Relaxed structures: TiSi on ZnTe(001)

The contact is strained to fit the semiconductor's face, in one or more orientations, and the learned potential PET-MAD chose the terminations. DFT then relaxed each cell, with the semiconductor's middle held.

A periodic cell with two interfaces (Si48Te56Ti60Zn46), relaxed in r2SCAN:
210
Lattice="4.3237 4.3237 0 -12.9711 12.9711 0 6.921 -2.7845 41.3508" pbc="T T T"
Zn 2.162 2.162 0.764
Zn -2.162 6.486 0.764
Zn 2.162 6.486 0.764
Zn -6.486 10.809 0.764
Zn -2.162 10.809 0.764
Zn -6.486 15.133 0.764
Te -2.162 4.324 2.293
Te 2.162 4.324 2.293
Te -6.486 8.647 2.293
Te -2.162 8.647 2.293
Te -10.809 12.971 2.293
Te -6.486 12.971 2.293
Zn 0 4.324 3.822
Zn 4.324 4.324 3.822
Zn -4.324 8.647 3.822
Zn 0 8.647 3.822
Zn -8.647 12.971 3.822
Zn -4.324 12.971 3.822
Te 0 2.162 5.35
Te -4.324 6.486 5.35
Te 0 6.486 5.35
Te -8.647 10.809 5.35
Te -4.324 10.809 5.35
Te -8.647 15.133 5.35
Zn -2.162 6.295 6.822
Zn -2.15 10.867 6.813
Zn 2.166 2.285 6.925
Zn -6.48 10.867 6.893
Zn -6.509 15.053 6.874
Zn 2.179 6.447 6.966
Te -2.187 8.587 8.239
Te -6.715 8.669 8.286
Te -10.939 12.923 8.409
Te -1.919 4.313 8.489
Te -6.373 13.006 8.543
Te 2.019 4.324 8.588
Zn -4.484 8.828 9.473
Zn 0.094 8.76 9.491
Zn -8.68 12.746 9.6
Zn 4.205 4.229 9.969
Te -4.983 6.5 11.115
Te -4.241 11.034 11.086
Te -7.938 10.475 11.185
Te 4.072 1.441 11.832
Te 0.306 2.042 11.845
Te 0.957 7.012 11.885
Zn -5.781 13.393 11.88
Te -2.36 7.774 12.05
Ti 4.244 3.896 13.04
Ti -3.147 5.274 13.047
Ti 0.615 4.527 13.095
Ti -2.425 10.255 13.056
Ti -5.989 10.929 13.108
Ti -9.393 11.801 13.074
Ti 2.126 1.658 13.968
Ti 2.811 6.692 14.006
Ti -4.416 8.085 13.999
Ti -3.781 13.24 13.978
Ti -0.726 7.409 14.139
Ti -7.284 13.92 14.054
Si -1.256 4.824 14.742
Si 6.003 3.398 14.758
Si 2.408 4.094 14.764
Si -0.562 9.869 14.835
Si -4.173 10.54 14.846
Si -7.733 11.326 14.876
Si -2.141 11.676 15.328
Si 3.695 0.147 15.412
Si 4.439 5.18 15.383
Si 0.823 5.833 15.415
Si -2.825 6.59 15.402
Si -5.68 12.381 15.393
Ti 4.026 2.595 16.201
Ti 0.407 3.299 16.184
Ti 1.125 8.322 16.206
Ti -2.521 9.052 16.207
Ti -6.136 9.769 16.218
Ti -5.396 14.837 16.217
Ti 1.855 0.412 17.219
Ti 2.583 5.445 17.214
Ti -1.052 6.165 17.211
Ti -4.695 6.907 17.205
Ti -3.936 11.94 17.222
Ti -7.513 12.666 17.239
Si 2.246 3.008 18.028
Si -1.365 3.723 18.023
Si -0.662 8.772 18.022
Si -4.272 9.499 18.034
Si -7.864 10.227 18.05
Si 5.846 2.3 18.052
Si 3.827 1.22 18.626
Si 0.225 1.936 18.61
Si 0.931 6.973 18.6
Si -2.689 7.694 18.599
Si -6.286 8.426 18.626
Si -5.547 13.47 18.636
Ti 4.22 3.815 19.436
Ti 0.609 4.529 19.421
Ti -3.004 5.247 19.415
Ti -2.282 10.299 19.423
Ti -5.875 11.024 19.445
Ti -9.471 11.748 19.453
Ti 2.052 1.649 20.443
Ti 2.768 6.682 20.427
Ti -0.842 7.411 20.426
Ti -4.434 8.149 20.441
Ti 5.662 0.94 20.461
Ti -3.702 13.201 20.464
Si 2.366 4.094 21.249
Si -1.244 4.803 21.241
Si -0.524 9.867 21.241
Si 5.978 3.385 21.277
Si -4.101 10.6 21.258
Si -7.693 11.32 21.282
Si 4.388 5.169 21.841
Si 0.779 5.882 21.819
Si -2.826 6.612 21.815
Si -2.082 11.668 21.845
Si 3.678 0.137 21.857
Si -5.669 12.39 21.858
Ti 0.377 3.282 22.645
Ti 1.076 8.339 22.625
Ti -2.49 9.054 22.641
Ti 3.983 2.582 22.66
Ti -6.04 9.783 22.682
Ti -5.342 14.834 22.658
Ti -1.082 6.136 23.62
Ti 6.14 4.758 23.681
Ti 2.541 5.41 23.653
Ti -0.331 11.223 23.658
Ti -3.892 11.969 23.695
Ti -7.511 12.699 23.671
Si 5.83 2.3 24.438
Si 2.92 8.003 24.437
Si 2.195 2.967 24.476
Si -0.684 8.777 24.514
Si -4.173 9.537 24.536
Si -7.79 10.262 24.481
Si 0.881 6.943 24.962
Si -2.665 7.628 24.997
Si -5.502 13.53 25.039
Si 3.836 1.247 25.113
Si 4.451 6.258 25.142
Si -1.884 12.781 25.092
Ti 7.781 3.16 25.764
Ti 0.569 4.515 25.822
Ti 1.346 9.544 25.757
Ti 4.193 3.809 25.852
Ti -5.791 11.119 25.888
Ti -2.243 10.316 26.086
Ti -0.862 7.196 26.713
Ti 5.779 0.985 26.812
Ti 2.003 1.637 26.758
Ti 2.495 6.644 26.813
Ti -4.284 8.125 26.803
Ti -3.667 13.266 26.846
Te -7.862 11.448 27.878
Te 6.023 3.52 27.956
Te 2.313 4.119 28.034
Te -1.37 4.763 27.97
Zn -4.186 10.603 28.097
Te -2.122 8.547 28.581
Te -1.82 12.087 28.649
Zn 0.649 6.987 28.927
Te -5.405 12.96 28.877
Zn 0.736 3.719 30.433
Zn 4.863 -0.722 30.648
Zn -3.994 7.956 30.561
Te 4.725 1.693 31.304
Te 4.802 5.682 31.257
Te 0.458 9.898 31.343
Te 0.5 6.033 31.444
Te -3.987 10.329 31.442
Te -3.905 14.254 31.585
Zn 2.6 1.538 32.889
Zn -1.807 5.874 32.942
Zn 2.774 5.907 32.931
Zn -1.715 10.153 32.87
Zn 6.81 1.559 32.961
Zn -6.035 10.17 33.08
Te 2.6 3.715 34.439
Te 6.898 -0.602 34.513
Te 6.91 3.725 34.473
Te -1.734 8.024 34.464
Te 2.622 8.041 34.472
Te -1.717 12.282 34.488
Zn 4.759 -0.623 36
Zn 0.435 3.701 36
Zn 4.759 3.701 36
Zn -3.888 8.025 36
Zn 0.435 8.025 36
Zn -3.888 12.349 36
Te 4.759 1.539 37.529
Te 9.083 1.539 37.529
Te 0.435 5.863 37.529
Te 4.759 5.863 37.529
Te -3.888 10.187 37.529
Te 0.435 10.187 37.529
Zn 2.597 1.539 39.058
Zn 6.921 1.539 39.058
Zn -1.726 5.863 39.058
Zn 2.597 5.863 39.058
Zn -6.05 10.187 39.058
Zn -1.726 10.187 39.058
Te 6.921 -0.623 40.586
Te 2.597 3.701 40.586
Te 6.921 3.701 40.586
Te -1.726 8.025 40.586
Te 2.597 8.025 40.586
Te -1.726 12.349 40.586

A periodic cell with two interfaces (Si48Te57Ti60Zn47), relaxed in r2SCAN:
212
Lattice="8.6474 0 0 0 12.9711 0 3.1943 -6.1511 42.2331" pbc="T T T"
Zn 2.162 2.162 0.764
Zn 6.486 2.162 0.764
Zn 2.162 6.486 0.764
Zn 6.486 6.486 0.764
Zn 2.162 10.809 0.764
Zn 6.486 10.809 0.764
Te 2.162 0 2.293
Te 6.486 0 2.293
Te 2.162 4.324 2.293
Te 6.486 4.324 2.293
Te 2.162 8.647 2.293
Te 6.486 8.647 2.293
Zn 4.324 0 3.822
Zn 8.647 0 3.822
Zn 4.324 4.324 3.822
Zn 8.647 4.324 3.822
Zn 4.324 8.647 3.822
Zn 8.647 8.647 3.822
Te 4.324 2.162 5.35
Te 8.647 2.162 5.35
Te 4.324 6.486 5.35
Te 8.647 6.486 5.35
Te 4.324 10.809 5.35
Te 8.647 10.809 5.35
Zn 6.505 10.971 6.809
Zn 6.507 2.109 6.881
Zn 2.153 2.211 6.867
Zn 2.167 6.35 6.92
Zn 6.489 6.389 6.885
Zn 2.136 10.898 6.888
Te 6.524 8.735 8.244
Te 1.859 0.055 8.442
Te 6.739 -0.006 8.511
Te 6.557 4.24 8.48
Te 1.887 4.258 8.471
Te 2.177 8.683 8.483
Zn 4.293 0.032 8.637
Zn 4.18 4.435 9.545
Zn 8.585 8.499 9.808
Zn 4.454 8.741 9.828
Te 4.685 6.5 11.06
Zn 7.359 4.307 11.165
Te 1.763 -0.966 12.24
Te 7.549 1.217 12.242
Te 4.497 3.156 12.228
Te 7.791 7.844 12.243
Te 4.765 10.017 12.21
Te 1.685 5.435 12.309
Ti 6.1 5.54 13.283
Ti 3.286 7.606 13.3
Ti 8.839 3.397 13.389
Ti 6.138 -0.885 13.454
Ti 3.118 1.111 13.487
Ti 9.042 9.965 13.47
Ti 6.165 8.814 14.343
Ti 3.236 -2.037 14.366
Ti 8.983 0.111 14.393
Ti 6.083 2.26 14.395
Ti 3.193 4.399 14.383
Ti 9.032 6.606 14.41
Si 1.642 2.231 15.125
Si 7.419 4.392 15.137
Si 4.592 6.504 15.082
Si 1.752 8.685 15.086
Si 7.485 -2.089 15.163
Si 4.579 0.049 15.164
Si 6.86 6.689 15.712
Si 4.011 8.817 15.711
Si 9.764 -1.973 15.78
Si 6.854 0.197 15.782
Si 3.938 2.331 15.763
Si 9.706 4.501 15.767
Ti 5.359 -2.036 16.543
Ti 5.324 4.463 16.549
Ti 2.474 6.615 16.536
Ti 8.261 8.79 16.537
Ti 2.46 0.144 16.564
Ti 8.2 2.312 16.572
Ti 8.235 -0.942 17.594
Ti 5.336 1.223 17.59
Ti 2.447 3.375 17.584
Ti 8.213 5.552 17.572
Ti 5.357 7.691 17.557
Ti 2.495 9.844 17.569
Si 3.986 -0.891 18.391
Si 9.734 1.284 18.398
Si 6.848 3.459 18.399
Si 3.974 5.608 18.39
Si 9.756 7.763 18.381
Si 6.876 9.919 18.385
Si 1.714 -1.035 18.972
Si 7.462 1.143 18.982
Si 4.574 3.305 18.983
Si 1.695 5.465 18.977
Si 7.473 7.622 18.973
Si 4.6 9.77 18.973
Ti 6.109 -0.97 19.789
Ti 3.213 1.2 19.794
Ti 8.973 3.375 19.805
Ti 6.092 5.534 19.806
Ti 3.221 7.681 19.806
Ti 8.996 9.835 19.796
Ti 3.224 -2.057 20.804
Ti 8.986 0.114 20.801
Ti 6.098 2.289 20.807
Ti 3.212 4.451 20.814
Ti 8.979 6.608 20.817
Ti 6.099 8.757 20.812
Si 7.48 -2.125 21.621
Si 4.593 0.048 21.615
Si 1.701 2.233 21.628
Si 7.461 4.396 21.641
Si 1.707 8.693 21.642
Si 4.577 6.538 21.655
Si 9.748 -1.971 22.205
Si 6.871 0.2 22.192
Si 3.987 2.367 22.205
Si 9.746 4.547 22.236
Si 6.861 6.698 22.234
Si 3.983 8.847 22.235
Ti 5.377 -2.045 23.016
Ti 2.46 0.125 22.987
Ti 8.216 2.313 23.019
Ti 5.345 4.464 23.062
Ti 2.468 6.652 23.092
Ti 8.248 8.773 23.058
Ti 8.222 -0.948 24.02
Ti 5.365 1.205 24.021
Ti 2.501 3.386 24.042
Ti 2.434 -3.108 24.062
Ti 8.208 5.564 24.073
Ti 5.337 7.685 24.08
Si 3.956 -0.906 24.776
Si 9.747 1.265 24.78
Si 6.897 -3.062 24.895
Si 6.877 3.448 24.894
Si 4.011 5.617 24.961
Si 9.749 7.83 25.005
Si 4.585 -3.173 25.386
Si 10.327 -1.007 25.426
Si 7.48 1.137 25.433
Si 10.331 5.472 25.413
Si 4.615 3.243 25.473
Si 7.411 7.592 25.502
Ti 6.078 -0.948 26.092
Ti 3.232 1.168 26.14
Ti 9.06 3.304 26.178
Ti 8.956 -3.025 26.394
Ti 6.141 5.45 26.372
Ti 3.24 7.677 26.381
Ti 3.219 -2.025 27.121
Ti 8.993 0.199 27.191
Ti 3.146 4.412 27.159
Ti 8.946 6.642 27.231
Ti 6.001 8.84 27.229
Ti 6.196 2.184 27.313
Zn 7.377 -1.683 28.262
Te 4.607 0.031 28.283
Te 10.568 2.248 28.275
Te 7.973 4.438 28.416
Te 3.924 -3.844 28.947
Te 5.031 4.084 28.95
Te 2.333 6.253 29.013
Te 8.122 8.674 29.008
Zn 10.064 -1.63 29.123
Te 7.772 0.73 29.606
Zn 5.565 0.201 30.918
Zn 9.718 4.72 30.901
Zn 9.409 -4.04 31.324
Zn 5.314 4.639 31.486
Te 5.4 -2.035 32.148
Te 9.784 -1.651 32.061
Te 9.769 2.46 32.189
Te 5.332 7.02 32.255
Te 5.362 2.319 32.511
Te 9.572 6.745 32.583
Zn 3.294 -1.817 33.694
Zn 7.511 -1.765 33.671
Zn 7.704 2.503 33.822
Zn 3.082 2.512 33.909
Zn 3.287 6.841 33.893
Zn 7.3 6.838 33.979
Te 3.19 -3.934 35.348
Te 3.183 0.295 35.348
Te 7.554 0.322 35.335
Te 7.519 -3.899 35.353
Te 7.506 4.633 35.393
Te 3.203 4.675 35.399
Zn 5.356 -3.989 36.883
Zn 9.68 -3.989 36.883
Zn 5.356 0.334 36.883
Zn 9.68 0.334 36.883
Zn 5.356 4.658 36.883
Zn 9.68 4.658 36.883
Te 5.356 -1.827 38.411
Te 9.68 -1.827 38.411
Te 5.356 2.496 38.411
Te 9.68 2.496 38.411
Te 5.356 6.82 38.411
Te 9.68 6.82 38.411
Zn 3.194 -1.827 39.94
Zn 7.518 -1.827 39.94
Zn 3.194 2.496 39.94
Zn 7.518 2.496 39.94
Zn 3.194 6.82 39.94
Zn 7.518 6.82 39.94
Te 3.194 -3.989 41.469
Te 7.518 -3.989 41.469
Te 3.194 0.334 41.469
Te 7.518 0.334 41.469
Te 3.194 4.658 41.469
Te 7.518 4.658 41.469

A periodic cell with two interfaces (Si16Te18Ti20Zn16), relaxed in r2SCAN:
70
Lattice="4.3237 4.3237 0 -4.3237 4.3237 0 -0.9396 -0.7961 40.4134" pbc="T T T"
Zn -2.162 2.162 0.764
Zn -2.162 6.486 0.764
Te -2.162 4.324 2.293
Te 2.162 4.324 2.293
Zn -4.324 4.324 3.822
Zn 0 4.324 3.822
Te 0 2.162 5.35
Te 0 6.486 5.35
Zn -2.162 2.148 6.862
Zn -2.162 6.476 6.851
Te -2.146 4.318 8.389
Te 2.086 4.302 8.393
Zn -4.364 4.305 9.774
Zn -0.048 4.29 9.995
Te -0.014 2.071 11.464
Te 0.202 6.511 11.455
Ti -2.045 1.765 13.344
Ti -0.419 4.404 13.307
Ti 0.983 1.751 14.014
Ti -0.421 7.465 14.002
Si -2.465 3.729 14.735
Si 1.554 4.03 14.728
Si -0.888 0.872 15.431
Si -1.274 5.591 15.414
Ti -0.4 3.217 16.206
Ti 1.061 6.085 16.209
Ti 2.526 3.227 16.962
Ti -3.248 4.694 16.974
Si -1.333 1.246 17.776
Si -0.905 5.152 17.773
Si 0.622 2.403 18.434
Si 0.238 7.106 18.432
Ti -1.765 3.275 19.27
Ti 1.118 4.725 19.272
Ti -0.3 0.405 19.958
Ti -1.752 6.181 19.964
Si 0.201 2.727 20.784
Si 0.569 6.683 20.795
Si 2.151 3.895 21.463
Si -2.602 4.309 21.467
Ti -1.71 1.921 22.241
Ti -0.253 4.751 22.222
Ti 1.257 1.944 23.015
Ti -0.232 7.726 23.028
Si 1.667 4.299 23.848
Si -2.21 3.84 23.865
Si -0.701 1.165 24.432
Si -0.994 5.744 24.418
Ti -3.049 1.99 25.404
Ti -0.173 3.433 25.443
Ti 2.93 3.394 25.838
Ti -3.07 5.073 25.941
Te -0.618 5.458 27.506
Te -1.175 1.326 27.561
Zn 1.168 2.925 27.853
Zn 1.224 5.781 29.586
Te -3.107 3.817 30.446
Te 1.241 3.395 30.502
Zn -1.024 3.505 31.989
Zn -0.838 7.828 32.016
Te -0.952 1.357 33.547
Te -0.926 5.672 33.547
Zn 1.222 1.366 35.063
Zn 1.222 5.69 35.063
Te -3.102 3.528 36.592
Te 1.222 3.528 36.592
Zn -0.94 3.528 38.12
Zn 3.384 3.528 38.12
Te -0.94 1.366 39.649
Te -0.94 5.69 39.649
